Relaxed structures: amorphous Zn59Ga41 oxide

A learned potential made each cell by melting and quenching, and DFT then relaxed it at 0 K.

A cell of the glass, with its volume free (Ga18O53Zn26), relaxed in r2SCAN+rVV10:
97
Lattice="10.6243 0 0 0 10.6243 0 0 0 10.6243" pbc="T T T"
O 2.988 7.016 0.023
O 1.524 1.676 0.174
O 0.335 4.028 0.17
O 10.604 9.494 0.24
Zn 8.897 10.406 0.215
O 3.539 4.107 0.342
O 6.842 2.963 0.371
O 5.483 8.764 0.781
Ga 1.28 10.619 0.88
Zn 5.083 3.105 1.008
Zn 3.589 8.57 1.099
O 4.488 1.154 1.232
Zn 6.417 7.127 1.219
Zn 1.893 3.441 1.269
Zn 3.682 5.746 1.39
Ga 8.17 2.352 1.508
O 8.216 7.929 1.672
Zn 5.779 10.447 1.717
O 7.737 0.375 1.818
O 5.385 6.109 2.444
O 1.142 0.01 2.708
O 9.602 2.337 2.728
O 2.559 5.315 2.943
O 2.859 8.156 2.892
Zn 3.805 1.599 2.972
O 4.742 3.391 2.987
O 7.474 3.517 3.037
O 2.152 2.713 3.072
Zn 8.9 7.189 3.259
Zn 0.575 1.683 3.528
Ga 6.15 4.687 3.511
O 6.155 9.409 3.454
Ga 7.839 10.226 3.555
Ga 1.853 6.792 3.764
O 0.079 7.163 3.83
Ga 2.323 9.707 3.754
Zn 5.966 7.465 3.893
Ga 3.295 3.992 4.094
O 3.687 0.193 4.215
O 7.469 6.18 4.203
Ga 8.617 2.698 4.321
O 8.83 8.968 4.391
O 7.674 1.074 4.685
Zn 4.984 9.751 5.047
O 4.971 4.826 5.061
O 1.497 9.062 5.227
O 10.253 1.878 5.299
Ga 10.37 8.518 5.266
O 2.21 6.156 5.505
O 4.935 7.796 5.504
O 2.768 3.165 5.756
O 7.948 3.767 5.823
Zn 8.567 5.789 5.816
Zn 4.029 6.201 6.149
Zn 0.947 3.051 6.182
O 10.344 4.549 6.227
O 5.357 2.017 6.261
Ga 6.885 1.004 6.36
Zn 5.962 3.877 6.439
O 10.057 7.109 6.51
O 6.248 9.919 6.575
Ga 0.894 5.948 6.766
Ga 3.618 1.951 6.889
O 3.115 0.176 7.037
Zn 9.848 0.788 6.963
Zn 6.205 7.901 6.991
Zn 1.706 9.532 7.112
O 10.259 9.61 7.054
Ga 9.107 3.383 7.31
O 7.596 6.689 7.433
O 8.113 1.655 7.597
Zn 9.174 8.176 7.945
Zn 4.681 10.192 7.876
O 0.046 2.357 8.005
O 4.184 5.743 8.027
O 2.015 7.976 8.178
O 6.364 3.912 8.301
O 1.444 5.173 8.358
O 5.026 8.378 8.534
O 3.417 2.436 8.642
O 9.02 4.562 8.75
Ga 7.297 5.377 8.802
Ga 3.586 7.248 8.883
Zn 3.259 4.308 8.991
Zn 6.776 2.17 9.225
O 5.626 0.551 9.285
Ga 10.622 5.234 9.482
O 8.186 9.027 9.509
O 10.232 7.026 9.708
Zn 6.274 9.366 9.744
Ga 0.059 2.383 9.895
Zn 1.216 8.302 9.92
Zn 3.637 1.061 10.048
O 7.331 6.341 10.328
O 9.121 1.669 10.52
Ga 8.737 7.572 10.611
O 2.713 9.87 10.579

A cell of the glass, with its volume free (Ga18O53Zn26), relaxed in r2SCAN+rVV10:
97
Lattice="10.638 0 0 0 10.638 0 0 0 10.638" pbc="T T T"
O 7.129 2.496 0.003
Ga 2.514 7.695 0.112
Zn 5.194 8.175 0.11
O 3.742 2.061 0.206
Ga 10.162 8.827 0.216
O 8.749 4.915 0.441
O 8.562 8.035 0.55
O 0.855 1.69 0.656
O 5.959 5.202 0.682
O 3.534 9.205 0.666
O 7.181 0.132 1.03
Ga 2.272 2.901 1.038
Zn 7.753 6.466 1.437
Ga 7.263 1.842 1.713
O 6.057 7.76 1.706
Zn 9.813 4.035 1.822
O 2.463 7.207 1.888
O 10.418 9.585 1.89
Zn 10.382 0.875 1.989
O 1.157 4.165 2.221
O 8.974 2.211 2.284
Zn 6.401 9.621 2.263
Zn 5.608 4.481 2.512
Zn 3.284 8.946 2.638
O 2.713 2.086 2.694
O 5.865 2.54 2.704
Ga 2.174 5.633 2.749
O 9.486 6.732 2.805
Ga 9.442 8.538 3.114
O 4.749 10.333 3.12
Ga 4.354 1.524 3.187
O 3.906 5.018 3.265
O 7.021 5.598 3.399
Zn 6.225 7.356 3.633
O 7.66 8.841 3.646
O 0.184 1.304 3.927
Zn 1.441 2.96 3.852
O 9.647 4.071 3.865
Ga 8.738 5.63 4.081
O 2.423 9.415 4.325
Ga 9.19 2.312 4.369
O 7.721 1.203 4.564
O 1.964 6.195 4.556
O 4.672 7.635 4.65
O 10.362 9.017 4.653
Ga 0.923 10.44 4.715
Ga 3.837 6.01 4.884
O 4.361 2.021 4.998
Zn 1.19 7.793 5.166
Zn 4.292 9.533 5.159
Zn 7.681 9.962 5.222
Ga 6.131 1.72 5.444
O 1.508 3.511 5.65
O 9.157 6.008 5.826
O 5.871 10.524 5.855
Zn 3.397 3.287 6.133
O 9.59 2.722 6.186
Zn 10.521 4.554 6.222
O 4.32 5.018 6.342
O 1.315 0.291 6.446
O 6.612 3.149 6.457
O 8.216 8.885 6.715
Zn 0.767 2.077 6.841
Ga 8.159 7.06 6.95
O 1.292 8.168 7.056
O 6.393 6.502 7.246
O 3.95 9.141 7.179
Ga 5.979 4.67 7.277
Ga 2.208 9.69 7.532
Zn 8.246 2.609 7.582
Zn 5.701 10.218 7.724
O 2.955 2.749 7.947
Zn 4.836 7.551 7.906
Zn 9.006 10.026 7.971
O 7.735 0.798 8.063
O 0.392 5.159 8.087
Zn 0.456 7.09 8.305
O 7.851 4.356 8.469
O 9.062 7.059 8.577
O 0.194 2.41 8.663
Zn 1.613 3.871 8.875
O 5.291 4.086 8.971
O 5.09 0.794 9.065
Ga 4.325 2.483 9.12
O 6.074 8.754 9.096
O 2.076 10.508 9.175
Zn 9.474 5.147 9.259
Zn 7.712 8.036 9.542
Ga 0.618 0.938 9.627
O 3.876 6.998 9.646
O 9.952 10.211 9.609
Zn 6.979 0.735 9.832
O 0.824 7.731 10.128
Ga 7.046 4.21 10.165
Zn 3.635 0.194 10.345
Zn 4.24 5.179 10.329
O 2.485 4.426 10.541

A cell of the glass, with its volume free (Ga18O53Zn26), relaxed in r2SCAN+rVV10:
97
Lattice="10.6401 0 0 0 10.6401 0 0 0 10.6401" pbc="T T T"
O 6.453 5.119 0.261
O 9.592 4.382 0.434
Zn 2.274 7.263 0.501
O 2.699 0.238 0.635
O 10.376 1.749 0.619
Zn 9.844 10.526 0.608
Ga 4.301 9.498 0.693
Zn 6.514 0.668 0.998
O 4.386 3.229 1.12
O 5.721 8.028 1.197
O 1.444 3.76 1.396
O 9.017 7.325 1.413
O 7.125 2.415 1.452
Ga 6.03 3.863 1.548
Zn 3.176 4.686 1.571
Ga 7.493 8.412 1.631
O 8.045 10.176 1.625
Zn 3.708 1.593 1.713
Zn 8.928 2.884 1.664
O 3.023 8.56 1.857
Zn 0.16 5.174 2.026
O 4.976 0.09 2.104
O 0.093 9.774 2.127
O 1.2 6.739 2.27
Ga 1.904 10.029 2.276
Zn 0.816 2.108 2.435
Ga 5.358 7.075 2.79
Zn 10.457 8.008 2.833
O 3.817 6.04 2.862
O 2.296 1.055 3.003
O 6.325 5.058 3.037
O 9.358 4.48 3.23
O 9.564 1.823 3.268
Zn 8.205 5.94 3.276
O 7.202 7.603 3.366
Zn 8.469 0.26 3.507
Ga 2.666 7.445 3.523
Zn 5.03 10.16 3.932
O 3.86 3.534 4.032
O 4.518 8.262 4.041
O 1.656 9.017 4.065
O 1.103 3.258 4.213
Ga 9.932 3.185 4.47
Ga 5.306 4.519 4.528
O 9.777 7.083 4.531
O 6.847 0.21 4.66
Zn 2.713 1.982 4.681
Zn 2.337 4.626 4.721
Zn 8.289 8.222 5.014
O 9.359 9.945 4.99
O 2.025 6.47 5.053
O 4.179 0.77 5.198
Ga 0.541 9.848 5.26
Zn 5.82 1.694 5.444
O 6.408 3.514 5.669
O 4.963 5.899 5.74
Zn 5.16 7.87 5.824
O 1.44 0.715 5.86
Ga 0.46 6.982 5.872
O 9.636 2.874 6.246
O 6.956 8.282 6.338
Zn 7.522 10.35 6.429
O 2.78 3.842 6.599
Zn 3.147 10.597 6.618
O 0.426 8.662 6.792
Zn 0.218 1.688 7.035
O 4.095 9.005 7.021
Ga 3.955 5.169 7.061
O 0.101 5.748 7.207
Zn 9.411 4.451 7.327
O 6.323 1.493 7.453
Ga 6.473 3.355 7.554
O 2.853 6.404 7.912
Zn 2.789 2.75 8.135
O 8.311 9.767 8.054
Zn 7.271 7.966 8.248
Ga 10.112 9.592 8.203
O 3.333 0.989 8.352
O 7.942 4.032 8.357
O 4.983 4.251 8.377
O 0.455 0.514 8.485
Ga 3.845 7.938 8.46
Ga 1.34 5.593 8.614
Zn 5.221 0.599 8.684
O 5.488 7.108 8.747
O 1.213 3.708 8.926
O 8.497 6.838 9.21
Zn 2.04 10.588 9.522
Ga 5.086 5.62 9.802
O 3.067 8.764 9.861
Zn 8.134 5.08 9.98
O 10.339 9.108 9.982
O 0.752 6.461 10.107
O 5.627 10.303 10.21
Ga 9.815 7.381 10.341
Ga 0.413 3.313 10.531
O 3.444 5.769 10.565

A cell of the glass, with its volume free (Ga18O53Zn26), relaxed in r2SCAN+rVV10:
97
Lattice="10.5596 0 0 0 10.5596 0 0 0 10.5596" pbc="T T T"
O 4.638 7.827 0.078
Zn 6.219 6.706 0.228
O 6.239 2.152 0.487
Zn 10.385 8.057 0.491
Zn 10.549 0.65 0.578
O 2.765 5.707 0.733
Ga 0.995 5.154 0.796
Zn 3.576 1.249 0.999
O 3.212 3.026 1.324
O 0.105 3.596 1.26
O 9.635 9.632 1.253
O 7.652 6.928 1.448
O 6.493 9.816 1.441
Ga 4.692 9.175 1.452
Zn 8.584 5.284 1.556
O 10.47 6.409 1.65
Zn 1.616 2.572 2.221
Ga 6.688 2.346 2.272
Ga 8.123 10.066 2.271
O 7.89 3.742 2.413
O 0.295 1.165 2.471
Zn 3.673 5.981 2.497
O 3.544 10.38 2.455
Zn 9.539 2.68 2.716
O 4.303 7.855 2.759
O 7.958 1.199 3.081
Zn 7.593 7.5 3.176
Zn 0.207 9.922 3.275
O 5.229 2.2 3.407
O 1.942 5.406 3.442
O 1.336 8.336 3.384
Ga 0.532 6.674 3.458
O 5.047 5.296 3.678
O 8.738 9.113 3.739
Ga 3.095 8.66 3.923
Zn 3.647 1.104 3.968
O 2.205 2.537 4.096
Ga 5.293 3.671 4.504
O 9.678 6.229 4.498
O 9.902 3.104 4.693
O 6.781 7.434 4.813
Ga 2.359 4.267 4.854
Zn 8.224 2.134 4.964
Ga 5.213 6.574 5.078
Zn 0.703 1.874 5.241
O 3.189 10.07 5.176
O 0.217 10.541 5.184
O 3.531 7.313 5.262
O 6.878 3.426 5.401
Zn 8.913 9.917 5.521
O 3.91 3.787 5.716
Zn 10.026 4.711 5.783
Zn 8.37 6.956 5.785
O 1.391 5.034 6.294
O 8.347 0.982 6.512
Ga 1.416 10.159 6.617
O 4.94 1.054 6.689
O 5.621 5.653 6.661
Zn 2.286 6.968 6.665
O 0.932 8.268 6.655
Ga 4.294 9.899 6.725
O 1.882 1.479 6.771
Ga 6.957 4.442 6.934
O 8.639 8.526 6.88
O 8.591 5.352 7.019
Zn 3.654 2.42 7.066
O 5.422 8.6 7.186
Zn 6.627 1.345 7.4
Ga 10.188 8.497 7.929
O 2.84 9.751 7.887
O 10.198 2.669 8.13
Zn 5.116 6.851 8.09
Zn 7.11 8.822 8.112
O 6.745 3.144 8.238
Zn 1.917 4.766 8.175
O 10.548 10.311 8.165
Ga 9.173 1.03 8.357
O 3.151 6.443 8.41
Zn 1.434 1.977 8.612
O 3.019 3.261 8.719
O 7.422 0.082 8.779
Zn 8.58 6.094 8.906
O 6.889 7.07 8.968
O 9.879 7.42 9.324
O 0.59 4.83 9.577
Ga 2.638 9.984 9.682
Ga 9.888 3.391 9.871
Ga 6.741 3.628 10.024
Ga 3.014 7.15 10.127
O 1.717 0.923 10.247
O 9.165 1.665 10.222
O 8.398 4.537 10.162
Zn 6.356 0.319 10.33
Zn 3.787 4.01 10.365
O 5.479 4.899 10.377
O 1.802 8.498 10.427
O 4.336 10.445 10.423
